Relaxed structures: Fm-3m YB12(111) on Fm-3m Rb2Te(111)

4 cells of YB12(111) on 3 of Rb2Te(111), with [1-10] along [1-21]; the film is strained by −1.8% and −1.8% in the plane and +0.3% along its normal. The learned potential PET-MAD placed the film on the substrate, for up to three pairs of terminations. DFT then relaxed up to 6 Å on each side of the interface, with the rest of the substrate held and the rest of the film rigid, and the same atoms of each slab alone.

The interface (144 B, 24 Rb, 12 Te and 12 Y atoms), relaxed in r2SCAN+rVV10:
192
Lattice="0 10.3962 0 -9.0034 -5.1981 0 0 0 44.8" pbc="T T F"
Rb -3.003 -1.728 6.641
Rb -6.004 3.47 6.641
Rb -0.002 3.47 6.641
Te -6.004 0.004 7.822
Te -0.002 0.004 7.822
Te -3.003 5.203 7.822
Rb -5.998 -3.458 9.089
Rb -8.999 1.74 9.089
Rb -2.997 1.74 9.089
Rb -6.002 0 11.524
Rb 0 0 11.524
Rb -3.001 5.198 11.524
Te -6.002 -3.465 12.75
Te -3.001 1.733 12.75
Te 0 6.931 12.75
Rb -3.001 -1.733 13.975
Rb -6.002 3.465 13.975
Rb 0 3.465 13.975
Rb -6.002 -3.465 16.425
Rb -3.001 1.733 16.425
Rb 0 6.931 16.425
Te -3.001 -1.733 17.651
Te -6.002 3.465 17.651
Te 0 3.465 17.651
Rb -6.002 0 18.876
Rb 0 0 18.876
Rb -3.001 5.198 18.876
Rb -8.967 -1.728 21.412
Rb -5.971 3.447 21.373
Rb -2.993 8.649 21.415
Te -5.97 -0.026 22.476
Te -8.999 5.19 22.476
Te -2.954 5.205 22.48
Rb -8.899 1.824 23.936
Rb -2.962 1.783 23.857
Rb -6.038 6.729 23.931
B -4.592 -2.621 26.612
B -5.988 -1.702 26.588
B -0.081 -0.032 26.564
B -1.47 0.876 26.605
B -4.643 2.529 26.601
B -6 3.493 26.579
B -0.136 5.137 26.608
B -1.504 6.086 26.589
B -7.537 -2.634 26.794
B -8.891 -1.695 26.789
B -3.041 -0.032 26.792
B -4.401 0.897 26.801
B -7.53 2.56 26.826
B -8.898 3.514 26.831
B -3.048 5.142 26.785
B -4.38 6.136 26.849
B -7.574 -4.311 26.938
B -3.074 -1.712 26.934
B -6.016 -0.062 26.926
B -1.522 2.526 26.916
B -3.096 3.466 26.935
B -5.997 5.118 26.933
B -1.494 7.725 26.923
B -7.602 0.872 26.952
B -6.861 -1.447 28.192
B -8.386 -0.459 28.194
B -2.361 1.149 28.19
B -3.885 2.138 28.192
B -6.856 3.75 28.185
B -8.377 4.74 28.179
B -2.366 6.352 28.181
B -3.878 7.34 28.208
B -6.835 0.305 28.371
B -2.335 2.903 28.365
B -6.824 5.505 28.366
B -2.32 8.105 28.364
Y -8.875 -3.165 29.005
Y -4.374 -0.567 29.007
Y -8.872 2.027 29.023
Y -4.372 4.627 29.022
B -6.384 -2.257 29.671
B -1.881 0.343 29.67
B -6.339 1.186 29.723
B -4.841 2.11 29.67
B -6.384 2.944 29.67
B -1.837 3.78 29.72
B -0.341 4.708 29.669
B -1.887 5.539 29.666
B -6.335 6.382 29.724
B -4.838 7.309 29.675
B -1.829 8.981 29.721
B -0.334 9.908 29.665
B -8.838 -4.848 31.145
B -7.379 -4.007 31.146
B -7.384 -2.25 31.147
B -4.336 -2.249 31.145
B -8.84 -1.406 31.148
B -5.86 -1.374 31.146
B -2.877 -1.408 31.146
B -5.857 0.311 31.146
B -2.882 0.349 31.147
B -8.838 0.351 31.145
B -7.379 1.191 31.146
B -4.339 1.193 31.148
B -1.359 1.225 31.146
B -7.384 2.948 31.147
B -4.336 2.95 31.145
B -1.356 2.91 31.146
B -8.84 3.792 31.148
B -5.86 3.824 31.146
B -2.877 3.79 31.146
B -5.857 5.509 31.146
B -2.882 5.548 31.147
B -4.339 6.392 31.148
B -1.359 6.423 31.146
B -1.356 8.108 31.146
B -6.878 -3.127 32.609
B -5.347 -2.249 32.608
B -2.377 -0.528 32.609
B -0.845 0.35 32.608
B -5.353 1.184 32.609
B -6.878 2.071 32.609
B -5.347 2.95 32.608
B -0.851 3.783 32.609
B -2.377 4.671 32.609
B -0.845 5.549 32.608
B -5.353 6.382 32.609
B -0.851 8.981 32.609
Y -7.36 -0.53 33.314
Y -2.858 2.069 33.314
Y -7.36 4.668 33.314
Y -2.858 7.267 33.314
B -7.844 -3.125 34.006
B -4.863 -1.413 34.007
B -3.342 -0.526 34.006
B -4.87 0.349 34.007
B -0.361 1.186 34.007
B -7.844 2.073 34.006
B -0.369 2.948 34.007
B -4.863 3.785 34.007
B -3.342 4.672 34.006
B -4.87 5.547 34.007
B -0.361 6.384 34.007
B -0.369 8.146 34.007
B -8.863 -4.889 35.461
B -7.34 -4.005 35.459
B -7.336 -2.251 35.462
B -4.362 -2.29 35.461
B -8.864 -1.373 35.462
B -5.879 -1.41 35.463
B -2.838 -1.406 35.459
B -8.863 0.309 35.461
B -2.834 0.348 35.462
B -5.883 0.352 35.461
B -7.34 1.193 35.459
B -4.363 1.226 35.462
B -1.377 1.189 35.463
B -7.336 2.947 35.462
B -4.362 2.908 35.461
B -1.382 2.951 35.461
B -8.864 3.825 35.462
B -5.879 3.788 35.463
B -2.838 3.792 35.459
B -5.883 5.55 35.461
B -2.834 5.546 35.462
B -4.363 6.424 35.462
B -1.377 6.387 35.463
B -1.382 8.149 35.461
B -8.369 -3.986 36.913
B -8.361 -2.271 36.916
B -3.867 -1.387 36.913
B -5.35 -0.524 36.915
B -3.86 0.328 36.916
B -8.369 1.212 36.913
B -0.848 2.075 36.915
B -8.361 2.927 36.916
B -3.867 3.811 36.913
B -5.35 4.675 36.915
B -3.86 5.526 36.916
B -0.848 7.274 36.915
Y -5.86 -3.128 37.632
Y -1.359 -0.529 37.632
Y -5.86 2.07 37.632
Y -1.359 4.669 37.632
B -7.815 -1.325 38.164
B -6.441 -0.528 38.164
B -7.819 0.264 38.156
B -3.313 1.274 38.164
B -1.94 2.071 38.164
B -3.317 2.863 38.156
B -7.815 3.873 38.164
B -6.441 4.67 38.164
B -7.819 5.462 38.156
B -3.313 6.472 38.164
B -1.94 7.269 38.164
B -3.317 8.061 38.156

The strained slab of Fm-3m YB12(111) alone (144 B and 12 Y atoms), relaxed in r2SCAN+rVV10:
156
Lattice="0 10.3962 0 -9.0034 -5.1981 0 0 0 25.6" pbc="T T F"
B -4.594 -2.645 7
B -6.019 -1.772 6.999
B -0.092 -0.046 7
B -1.518 0.827 6.999
B -4.594 2.553 7
B -6.019 3.426 6.999
B -0.092 5.152 7
B -1.518 6.025 6.999
B -7.556 -2.63 7.222
B -8.972 -1.74 7.232
B -3.054 -0.031 7.222
B -4.471 0.859 7.232
B -7.556 2.568 7.222
B -8.972 3.458 7.232
B -3.055 5.167 7.222
B -4.471 6.057 7.232
B -7.615 -4.358 7.335
B -3.113 -1.759 7.335
B -6.009 -0.099 7.33
B -7.615 0.84 7.335
B -1.507 2.5 7.33
B -3.113 3.439 7.335
B -6.009 5.099 7.33
B -1.507 7.698 7.33
B -6.848 -1.466 8.609
B -8.394 -0.528 8.611
B -2.346 1.133 8.609
B -3.893 2.071 8.611
B -6.848 3.732 8.609
B -8.394 4.67 8.611
B -2.346 6.331 8.609
B -3.893 7.269 8.611
B -6.856 0.282 8.776
B -2.354 2.881 8.776
B -6.856 5.48 8.776
B -2.355 8.079 8.776
Y -8.885 -3.206 9.442
Y -4.383 -0.607 9.442
Y -8.885 1.993 9.442
Y -4.383 4.592 9.442
B -6.376 -2.286 10.087
B -1.875 0.313 10.087
B -6.358 1.15 10.14
B -4.846 2.054 10.087
B -6.377 2.912 10.087
B -1.856 3.749 10.14
B -0.344 4.653 10.087
B -1.875 5.511 10.087
B -6.358 6.348 10.14
B -4.846 7.252 10.087
B -1.856 8.947 10.14
B -0.344 9.851 10.087
B -8.846 -4.89 11.563
B -7.386 -4.05 11.565
B -7.391 -2.292 11.565
B -4.344 -2.291 11.563
B -2.885 -1.45 11.565
B -8.848 -1.448 11.566
B -5.868 -1.416 11.564
B -8.846 0.308 11.563
B -5.865 0.268 11.564
B -2.89 0.307 11.565
B -7.386 1.149 11.565
B -4.346 1.151 11.566
B -1.366 1.183 11.564
B -7.391 2.906 11.565
B -4.344 2.907 11.563
B -1.363 2.867 11.564
B -2.885 3.748 11.565
B -8.848 3.75 11.566
B -5.868 3.782 11.564
B -5.865 5.466 11.564
B -2.89 5.505 11.565
B -4.346 6.349 11.566
B -1.366 6.381 11.564
B -1.363 8.066 11.564
B -6.886 -3.169 13.027
B -5.355 -2.291 13.026
B -2.385 -0.57 13.027
B -0.853 0.308 13.026
B -5.36 1.142 13.027
B -6.886 2.029 13.027
B -5.355 2.907 13.026
B -0.858 3.741 13.027
B -2.385 4.628 13.027
B -0.853 5.506 13.026
B -5.36 6.34 13.027
B -0.858 8.939 13.027
Y -7.367 -0.573 13.732
Y -2.865 2.027 13.732
Y -7.367 4.626 13.732
Y -2.865 7.225 13.732
B -7.851 -3.167 14.424
B -4.871 -1.456 14.425
B -3.35 -0.568 14.424
B -4.878 0.307 14.426
B -0.369 1.144 14.425
B -7.851 2.031 14.424
B -0.376 2.906 14.426
B -4.871 3.743 14.425
B -3.35 4.63 14.424
B -4.878 5.505 14.426
B -0.369 6.342 14.425
B -0.376 8.104 14.426
B -8.871 -4.931 15.879
B -7.347 -4.048 15.877
B -7.343 -2.293 15.88
B -4.369 -2.332 15.879
B -5.886 -1.452 15.881
B -8.872 -1.415 15.881
B -2.846 -1.449 15.877
B -8.871 0.267 15.879
B -5.891 0.31 15.879
B -2.842 0.306 15.88
B -1.385 1.147 15.881
B -7.347 1.15 15.877
B -4.37 1.184 15.881
B -7.343 2.905 15.88
B -4.369 2.866 15.879
B -1.389 2.909 15.879
B -5.886 3.746 15.881
B -2.846 3.749 15.877
B -8.872 3.783 15.881
B -5.891 5.508 15.879
B -2.842 5.504 15.88
B -1.385 6.345 15.881
B -4.37 6.382 15.881
B -1.389 8.107 15.879
B -8.376 -4.028 17.331
B -8.369 -2.313 17.334
B -3.874 -1.429 17.331
B -5.357 -0.566 17.333
B -3.867 0.286 17.334
B -8.376 1.17 17.331
B -0.856 2.033 17.333
B -8.369 2.885 17.334
B -3.874 3.769 17.331
B -5.357 4.632 17.333
B -3.867 5.484 17.334
B -0.856 7.231 17.333
Y -5.868 -3.17 18.05
Y -1.366 -0.571 18.05
Y -5.868 2.028 18.05
Y -1.366 4.627 18.05
B -7.822 -1.367 18.583
B -6.449 -0.57 18.582
B -7.826 0.222 18.574
B -3.321 1.232 18.583
B -1.947 2.029 18.582
B -3.324 2.821 18.574
B -7.822 3.831 18.583
B -6.449 4.628 18.582
B -7.826 5.42 18.574
B -3.321 6.43 18.583
B -1.947 7.227 18.582
B -3.324 8.019 18.574

The interface (144 B, 24 Rb, 12 Te and 12 Y atoms), relaxed in r2SCAN+rVV10:
192
Lattice="0 10.3962 0 -9.0034 -5.1981 0 0 0 44.8" pbc="T T F"
Rb -3.003 -1.728 6.625
Rb -6.004 3.47 6.625
Rb -0.002 3.47 6.625
Te -6.004 0.004 7.807
Te -0.002 0.004 7.807
Te -3.003 5.203 7.807
Rb -5.998 -3.458 9.074
Rb -8.999 1.74 9.074
Rb -2.997 1.74 9.074
Rb -6.002 0 11.509
Rb 0 0 11.509
Rb -3.001 5.198 11.509
Te -6.002 -3.465 12.734
Te -3.001 1.733 12.734
Te 0 6.931 12.734
Rb -3.001 -1.733 13.959
Rb -6.002 3.465 13.959
Rb 0 3.465 13.959
Rb -6.002 -3.465 16.41
Rb -3.001 1.733 16.41
Rb 0 6.931 16.41
Te -3.001 -1.733 17.635
Te -6.002 3.465 17.635
Te 0 3.465 17.635
Rb -6.002 0 18.86
Rb 0 0 18.86
Rb -3.001 5.198 18.86
Rb -2.991 -1.715 21.352
Rb -6.039 3.448 21.358
Rb -0.034 3.508 21.353
Te -3.006 5.249 22.547
Te -6.063 0.011 22.585
Te -0.003 10.388 22.55
Rb -6.024 -3.457 23.385
Rb -3.025 1.756 23.622
Rb -0.028 6.958 23.898
B -5.533 2.584 26.534
B -6.942 -3.433 26.628
B -5.563 -2.641 26.603
B -2.469 -0.823 26.581
B -1.082 -0.035 26.584
B -5.53 0.994 26.606
B -6.921 1.808 26.624
B -1.051 3.54 26.57
B -2.434 4.343 26.616
B -1.038 5.127 26.589
B -5.56 6.167 26.621
B -1.091 8.764 26.612
Y -7.513 -0.853 27.09
Y -7.523 4.359 27.088
Y -3.023 6.943 27.088
Y -3.014 1.75 27.185
B -5.027 -1.692 27.849
B -5.023 0.021 27.841
B -0.522 0.899 27.838
B -8.026 1.775 27.849
B -0.524 2.617 27.848
B -5.024 3.494 27.84
B -0.505 6.086 27.833
B -0.54 7.805 27.841
B -8.032 -3.446 27.867
B -3.525 -0.843 27.862
B -3.526 4.355 27.858
B -5.023 5.21 27.854
B -7.491 -4.319 29.318
B -7.491 -2.56 29.306
B -4.501 -2.596 29.284
B -9.002 -1.689 29.283
B -6.037 -1.72 29.31
B -2.993 -1.718 29.316
B -6.038 0.031 29.297
B -2.99 0.041 29.307
B -7.5 0.875 29.297
B -4.504 0.911 29.286
B -1.53 0.881 29.307
B -7.486 2.639 29.305
B -4.503 2.602 29.286
B -1.53 2.636 29.311
B -8.994 3.509 29.267
B -6.033 3.484 29.303
B -2.992 3.482 29.317
B -8.997 5.197 29.275
B -6.031 5.237 29.313
B -2.989 5.245 29.296
B -0.003 5.194 29.287
B -4.499 6.114 29.283
B -1.532 6.089 29.288
B -1.531 7.839 29.315
B -8.52 -4.342 30.765
B -8.513 -2.567 30.761
B -4.019 -1.74 30.767
B -5.544 -0.844 30.766
B -4.011 0.031 30.762
B -8.516 0.862 30.763
B -1.039 1.753 30.769
B -8.517 2.634 30.757
B -4.019 3.46 30.767
B -5.541 4.352 30.769
B -4.009 5.234 30.757
B -1.04 6.948 30.766
Y -6.024 -3.447 31.472
Y -1.523 -0.848 31.472
Y -6.024 1.751 31.472
Y -1.523 4.35 31.472
B -8.031 -1.734 32.177
B -6.506 -0.846 32.178
B -8.038 0.032 32.178
B -3.53 0.865 32.177
B -2.004 1.753 32.178
B -3.537 2.631 32.178
B -8.031 3.464 32.177
B -6.506 4.352 32.178
B -8.038 5.231 32.178
B -3.53 6.063 32.177
B -2.004 6.951 32.178
B -3.537 7.83 32.178
B -7.526 -4.291 33.639
B -7.523 -2.607 33.639
B -4.548 -2.568 33.64
B -6.005 -1.724 33.641
B -3.025 -1.692 33.639
B -6.002 0.032 33.639
B -3.022 -0.008 33.639
B -0.046 0.032 33.64
B -7.526 0.907 33.639
B -4.543 0.873 33.64
B -1.503 0.876 33.641
B -7.523 2.592 33.639
B -4.548 2.631 33.64
B -1.5 2.631 33.639
B -6.005 3.475 33.641
B -3.025 3.506 33.639
B -0.041 3.472 33.64
B -6.002 5.231 33.639
B -3.022 5.191 33.639
B -0.046 5.23 33.64
B -4.543 6.071 33.64
B -1.503 6.074 33.641
B -1.5 7.83 33.639
B -0.041 8.67 33.64
B -7.006 -1.725 35.114
B -8.527 -0.843 35.067
B -7 0.028 35.112
B -2.505 0.874 35.114
B -4.025 1.756 35.067
B -2.499 2.627 35.112
B -7.006 3.473 35.114
B -8.527 4.355 35.067
B -7 5.226 35.112
B -2.505 6.072 35.114
B -4.025 6.954 35.067
B -2.499 7.825 35.112
Y -4.54 -0.846 35.769
Y -0.039 1.753 35.769
Y -4.54 4.352 35.769
Y -0.039 6.951 35.769
B -5.022 1.754 36.421
B -0.52 4.353 36.421
B -5.022 6.952 36.421
B -0.52 9.551 36.421
B -6.492 -2.541 36.552
B -1.991 0.058 36.552
B -6.487 0.843 36.551
B -6.492 2.657 36.552
B -1.985 3.442 36.551
B -1.991 5.256 36.552
B -6.487 6.041 36.551
B -1.985 8.64 36.551
B -7.796 -4.302 37.93
B -7.801 -2.572 37.939
B -4.868 -2.506 37.868
B -3.294 -1.703 37.93
B -3.299 0.027 37.939
B -0.366 0.094 37.868
B -4.867 0.825 37.875
B -7.796 0.896 37.93
B -7.801 2.626 37.939
B -4.868 2.693 37.868
B -0.366 3.424 37.875
B -3.294 3.495 37.93
B -3.299 5.225 37.939
B -0.366 5.292 37.868
B -4.867 6.023 37.875
B -0.366 8.622 37.875
B -6.343 -1.698 38.186
B -6.345 0.013 38.185
B -1.841 0.901 38.186
B -1.844 2.613 38.185
B -6.343 3.5 38.186
B -6.345 5.212 38.185
B -1.841 6.099 38.186
B -1.844 7.811 38.185

The strained slab of Fm-3m YB12(111) alone (144 B and 12 Y atoms), relaxed in r2SCAN+rVV10:
156
Lattice="0 10.3962 0 -9.0034 -5.1981 0 0 0 25.6" pbc="T T F"
B -6.935 -3.419 7.016
B -5.552 -2.635 6.983
B -2.433 -0.82 7.016
B -1.05 -0.036 6.983
B -5.554 0.978 7.008
B -6.935 1.779 7.016
B -5.552 2.563 6.983
B -1.052 3.577 7.008
B -2.433 4.378 7.016
B -1.05 5.162 6.983
B -5.554 6.176 7.008
B -1.052 8.775 7.008
Y -7.513 -0.842 7.499
Y -3.012 1.757 7.499
Y -7.513 4.356 7.499
Y -3.012 6.956 7.499
B -5.015 -1.695 8.237
B -5.023 0.021 8.244
B -0.513 0.904 8.237
B -0.521 2.62 8.244
B -5.015 3.503 8.237
B -5.023 5.219 8.244
B -0.513 6.102 8.237
B -0.521 7.818 8.244
B -8.023 -3.433 8.257
B -3.521 -0.833 8.257
B -8.023 1.766 8.257
B -3.521 4.365 8.257
B -8.995 -5.19 9.68
B -7.488 -4.31 9.71
B -4.493 -2.591 9.68
B -7.484 -2.549 9.699
B -8.995 -1.68 9.677
B -6.028 -1.707 9.697
B -2.986 -1.711 9.71
B -8.995 0.008 9.68
B -6.027 0.044 9.707
B -2.983 0.05 9.699
B -7.488 0.888 9.71
B -4.493 0.919 9.677
B -1.526 0.892 9.697
B -7.484 2.649 9.699
B -4.493 2.607 9.68
B -1.526 2.643 9.707
B -8.995 3.518 9.677
B -6.028 3.491 9.697
B -2.986 3.487 9.71
B -6.027 5.242 9.707
B -2.983 5.248 9.699
B -4.493 6.117 9.677
B -1.526 6.09 9.697
B -1.526 7.841 9.707
B -8.513 -4.331 11.162
B -8.506 -2.558 11.156
B -4.011 -1.732 11.162
B -5.535 -0.839 11.164
B -4.004 0.041 11.156
B -8.513 0.867 11.162
B -1.033 1.761 11.164
B -8.506 2.64 11.156
B -4.011 3.467 11.162
B -5.535 4.36 11.164
B -4.004 5.239 11.156
B -1.033 6.959 11.164
Y -6.017 -3.44 11.868
Y -1.515 -0.841 11.868
Y -6.017 1.758 11.868
Y -1.515 4.357 11.868
B -8.024 -1.726 12.574
B -6.498 -0.839 12.575
B -8.031 0.04 12.574
B -3.522 0.873 12.574
B -1.997 1.761 12.575
B -3.529 2.639 12.574
B -8.024 3.472 12.574
B -6.498 4.36 12.575
B -8.031 5.238 12.574
B -3.522 6.071 12.574
B -1.997 6.959 12.575
B -3.529 7.837 12.574
B -7.518 -4.283 14.036
B -7.515 -2.599 14.036
B -4.54 -2.56 14.037
B -5.997 -1.716 14.038
B -3.017 -1.684 14.036
B -5.994 0.04 14.035
B -3.014 0 14.036
B -0.038 0.039 14.037
B -7.518 0.915 14.036
B -4.535 0.881 14.036
B -1.495 0.883 14.038
B -7.515 2.599 14.036
B -4.54 2.638 14.037
B -1.493 2.639 14.035
B -5.997 3.482 14.038
B -3.017 3.514 14.036
B -0.034 3.479 14.036
B -5.994 5.238 14.035
B -3.014 5.198 14.036
B -0.038 5.237 14.037
B -4.535 6.079 14.036
B -1.495 6.081 14.038
B -1.493 7.837 14.035
B -0.034 8.678 14.036
B -6.998 -1.717 15.511
B -8.519 -0.836 15.464
B -6.992 0.035 15.509
B -2.497 0.882 15.511
B -4.018 1.763 15.464
B -2.491 2.635 15.509
B -6.998 3.481 15.511
B -8.519 4.362 15.464
B -6.992 5.234 15.509
B -2.497 6.08 15.511
B -4.018 6.961 15.464
B -2.491 7.833 15.509
Y -4.533 -0.838 16.166
Y -0.031 1.761 16.166
Y -4.533 4.36 16.166
Y -0.031 6.959 16.166
B -5.014 1.761 16.818
B -0.512 4.361 16.818
B -5.014 6.96 16.818
B -0.512 9.559 16.818
B -6.485 -2.534 16.949
B -1.983 0.065 16.949
B -6.479 0.851 16.948
B -6.485 2.664 16.949
B -1.978 3.45 16.948
B -1.983 5.264 16.949
B -6.479 6.049 16.948
B -1.978 8.648 16.948
B -7.788 -4.295 18.327
B -7.793 -2.564 18.335
B -4.86 -2.498 18.265
B -3.286 -1.696 18.327
B -3.291 0.035 18.335
B -0.358 0.101 18.265
B -4.86 0.832 18.271
B -7.788 0.903 18.327
B -7.793 2.634 18.335
B -4.86 2.7 18.265
B -0.358 3.431 18.271
B -3.286 3.503 18.327
B -3.291 5.233 18.335
B -0.358 5.299 18.265
B -4.86 6.03 18.271
B -0.358 8.629 18.271
B -6.335 -1.69 18.582
B -6.338 0.021 18.582
B -1.834 0.909 18.582
B -1.836 2.62 18.582
B -6.335 3.508 18.582
B -6.338 5.219 18.582
B -1.834 6.107 18.582
B -1.836 7.818 18.582
